Relaxed structures from a DFT study of gaseous Ti(allyl)Cl3; name: (allyl)trichlorotitanium

They can include metastable forms and fragments. An ion may have rearranged or come apart. Learned potentials proposed many of the starting structures.

The neutral form of Ti(allyl)Cl3 (3 C, 3 Cl, 5 H and 1 Ti atoms, singlet), relaxed in ωB97X-D3(BJ):
12
pbc="F F F"
Ti 0.348 -0.727 0.871
C -0.775 1.306 0.128
C -0.657 0.413 -0.901
C 0.589 -0.199 -1.197
H 0.076 1.895 0.454
H -1.744 1.58 0.521
H -1.559 -0.075 -1.263
H 0.653 -0.971 -1.95
H 1.496 0.394 -1.059
Cl 1.577 0.45 2.26
Cl 1.541 -2.547 0.481
Cl -1.546 -1.517 1.658

The cation of Ti(allyl)Cl3 (3 C, 3 Cl, 5 H and 1 Ti atoms, charge +1, doublet), relaxed in ωB97X-D3(BJ):
12
pbc="F F F"
Ti 0.957 -0.709 1.141
C -1.346 0.806 0.111
C -0.555 -0.187 -0.69
C 0.641 0.078 -1.248
H -0.949 1.819 0.077
H -2.411 0.79 -0.11
H -1.01 -1.168 -0.821
H 1.154 -0.673 -1.842
H 1.097 1.063 -1.186
Cl 2.454 0.779 1.611
Cl 1.155 -2.856 1.104
Cl -1.188 0.257 1.851

The anion of Ti(allyl)Cl3 (3 C, 3 Cl, 5 H and 1 Ti atoms, charge -1, doublet), relaxed in ωB97X-D3(BJ):
12
pbc="F F F"
Ti 0.489 -0.817 0.658
C -0.453 1.279 0.534
C -0.837 0.567 -0.598
C 0.115 0.018 -1.453
H 0.48 1.839 0.537
H -1.174 1.549 1.294
H -1.848 0.169 -0.634
H -0.17 -0.686 -2.224
H 1.081 0.501 -1.577
Cl 1.345 -0.118 2.715
Cl 2.236 -2.021 -0.315
Cl -1.263 -2.278 1.063

The neutral form of Ti(allyl)Cl2 (3 C, 2 Cl, 5 H and 1 Ti atoms, doublet), relaxed in ωB97X-D3(BJ):
11
pbc="F F F"
Ti -0.392 -1.06 -0.553
C -0.952 0.956 0.18
C 0.246 0.619 0.819
C 1.351 0.142 0.105
H -0.917 1.387 -0.822
H -1.841 1.171 0.757
H 0.199 0.388 1.882
H 2.211 -0.259 0.624
H 1.536 0.52 -0.902
Cl -0.977 -2.795 0.692
Cl -0.464 -1.067 -2.781

The cation of Ti(allyl)Cl2 (3 C, 2 Cl, 5 H and 1 Ti atoms, charge +1, singlet), relaxed in ωB97X-D3(BJ):
11
pbc="F F F"
Ti -0.38 -1.038 -0.595
C -0.94 0.922 0.19
C 0.253 0.636 0.859
C 1.322 0.141 0.108
H -0.894 1.351 -0.818
H -1.862 1.089 0.736
H 0.23 0.458 1.931
H 2.185 -0.307 0.59
H 1.483 0.525 -0.905
Cl -0.92 -2.688 0.634
Cl -0.478 -1.09 -2.731

The anion of Ti(allyl)Cl2 (3 C, 2 Cl, 5 H and 1 Ti atoms, charge -1, singlet), relaxed in ωB97X-D3(BJ):
11
pbc="F F F"
Ti -0.368 -1.015 -0.452
C -1.001 0.939 0.096
C 0.207 0.51 0.773
C 1.373 0.118 0.006
H -0.925 1.624 -0.75
H -1.876 1.118 0.716
H 0.161 0.26 1.83
H 2.212 -0.292 0.561
H 1.677 0.724 -0.849
Cl -0.961 -2.846 0.856
Cl -0.498 -1.142 -2.787
